Relaxed structures from a DFT study of Bi substituting for Al at the Σ5 (210)[001] symmetric tilt grain boundary in fcc Al; one Bi atom per 0.18 nm² of boundary, pulled along its normal at 0 K with the lateral lattice held, 32-site bicrystal 4.0 Å across at its narrowest with boundaries 15 Å apart

They can include metastable forms, forms that only their symmetry keeps from distorting, and reference structures, such as a clean host or a free molecule. Many lattices were held, and may come from another functional. Learned potentials proposed many of the starting structures, and made any amorphous part.

A periodic cell (32 Al atoms), relaxed in RPBE with the lattice held, which leaves a tensile stress of 9.2 GPa along z:
32
Lattice="4.063 0 0 -2.0315 4.5425 0 0 0 36.3849" pbc="T T T"
Al 2.02 3.894 1.451
Al -0.013 2.008 2.524
Al 2.024 0.135 3.616
Al 2.022 2.825 4.705
Al -0.007 0.979 5.821
Al -0.009 3.677 6.919
Al 2.023 1.833 8.002
Al 2.024 4.539 9.089
Al -0.007 2.702 10.164
Al 2.027 0.859 11.26
Al 2.025 3.558 12.348
Al -0.004 1.713 13.468
Al -0.005 4.404 14.552
Al 2.03 2.532 15.647
Al -0.005 0.645 16.72
Al -0.013 3.287 18.175
Al 0.001 0.653 19.646
Al 2.038 2.539 20.72
Al 0.005 4.41 21.812
Al 0.006 1.718 22.897
Al 2.036 3.562 24.012
Al 2.035 0.863 25.109
Al 0.002 2.707 26.193
Al 0.001 0.002 27.281
Al 2.032 1.84 28.357
Al 0 3.684 29.453
Al 0 0.985 30.542
Al 2.029 2.829 31.662
Al 2.03 0.138 32.745
Al -0.005 2.008 33.841
Al 2.025 3.894 34.911
Al 2.015 1.257 36.377

A periodic cell (32 Al atoms), relaxed in RPBE with the lattice held, which leaves a tensile stress of 9.4 GPa along z:
32
Lattice="4.063 0 0 -2.0315 4.5425 0 0 0 36.836" pbc="T T T"
Al 2.019 3.925 1.46
Al -0.017 2.033 2.566
Al 2.017 0.157 3.665
Al 2.019 2.845 4.763
Al -0.01 0.995 5.891
Al -0.007 3.688 7.004
Al 2.027 1.839 8.105
Al 2.029 4.541 9.196
Al -0.002 2.701 10.286
Al 2.031 0.853 11.39
Al 2.034 3.545 12.501
Al 0.007 1.695 13.632
Al 0.006 4.382 14.725
Al 2.041 2.506 15.83
Al 0.004 0.615 16.929
Al 0.001 3.259 18.398
Al 0.007 0.619 19.874
Al 2.043 2.51 20.972
Al 0.01 4.386 22.078
Al 0.008 1.699 23.17
Al 2.035 3.549 24.302
Al 2.033 0.854 25.409
Al 0 2.702 26.512
Al 4.061 0 27.602
Al 2.029 1.841 28.696
Al -0.005 3.69 29.8
Al -0.008 0.997 30.913
Al 2.02 2.847 32.042
Al 2.018 0.161 33.139
Al -0.016 2.038 34.243
Al 2.016 3.93 35.348
Al 2.018 1.284 36.822

A periodic cell (32 Al atoms), relaxed in RPBE with the lattice held, which leaves a tensile stress of 9.5 GPa along z:
32
Lattice="4.063 0 0 -2.0315 4.5425 0 0 0 37.0615" pbc="T T T"
Al 2.003 1.306 0.017
Al 2.008 3.951 1.468
Al -0.023 2.057 2.585
Al 2.014 0.178 3.689
Al 2.014 2.86 4.794
Al -0.013 1.007 5.927
Al -0.009 3.698 7.05
Al 2.024 1.847 8.159
Al 4.059 0.005 9.256
Al -0.001 2.705 10.348
Al 2.033 0.855 11.458
Al 2.037 3.545 12.578
Al 0.01 1.691 13.714
Al 0.013 4.375 14.816
Al 2.048 2.495 15.921
Al 0.012 0.6 17.039
Al 0.009 3.243 18.518
Al 0.015 0.602 19.996
Al 2.051 2.497 21.117
Al 0.018 4.376 22.221
Al 0.017 1.691 23.323
Al 2.042 3.543 24.454
Al 2.037 0.852 25.578
Al 0.002 2.703 26.685
Al 0.001 0.002 27.783
Al 2.031 1.844 28.873
Al -0.005 3.695 29.986
Al -0.009 1.004 31.105
Al 2.018 2.856 32.245
Al 2.015 0.171 33.34
Al -0.018 2.05 34.45
Al 2.013 3.944 35.568
